Relaxed crystal structures

Ni2SbTe (P-6m2), relaxed in LDA:
{"group": "P-6m2", "cell": {"a": 3.912, "c": 5.077}, "sites": [["Ni", "2g", 0, 0, 0.2481], ["Sb", "1c", "1/3", "2/3", 0], ["Te", "1f", "2/3", "1/3", 0.5]]}

MgNi2Sb (Fm-3m), relaxed in LDA:
{"group": "Fm-3m", "cell": {"a": 6.025}, "sites": [["Mg", "4a", 0, 0, 0], ["Ni", "8c", 0.25, 0.25, 0.25], ["Sb", "4b", 0.5, 0.5, 0.5]]}

AcNi2Ge (R-3m), relaxed in r2SCAN:
{"group": "R-3m", "cell": {"a": 4.116, "c": 15.623}, "sites": [["Ac", "3a", 0, 0, 0], ["Ni", "6c", 0, 0, 0.1962], ["Ge", "3b", 0, 0, 0.5]]}

AcNi2Ge (Pnma), relaxed in r2SCAN:
{"group": "Pnma", "cell": {"a": 7.478, "b": 6.374, "c": 6.138}, "sites": [["Ac", "4c", 0.0214, 0.25, 0.6631], ["Ni", "8d", 0.1581, 0.061, 0.0815], ["Ge", "4c", 0.361, 0.25, 0.341]]}

Ni2PtB (Pnma), relaxed in r2SCAN:
{"group": "Pnma", "cell": {"a": 5.424, "b": 6.896, "c": 4.45}, "sites": [["Pt", "4c", 0.0311, 0.25, 0.8681], ["Ni", "8d", 0.1781, 0.0663, 0.3524], ["B", "4c", 0.8868, 0.25, 0.4109]]}
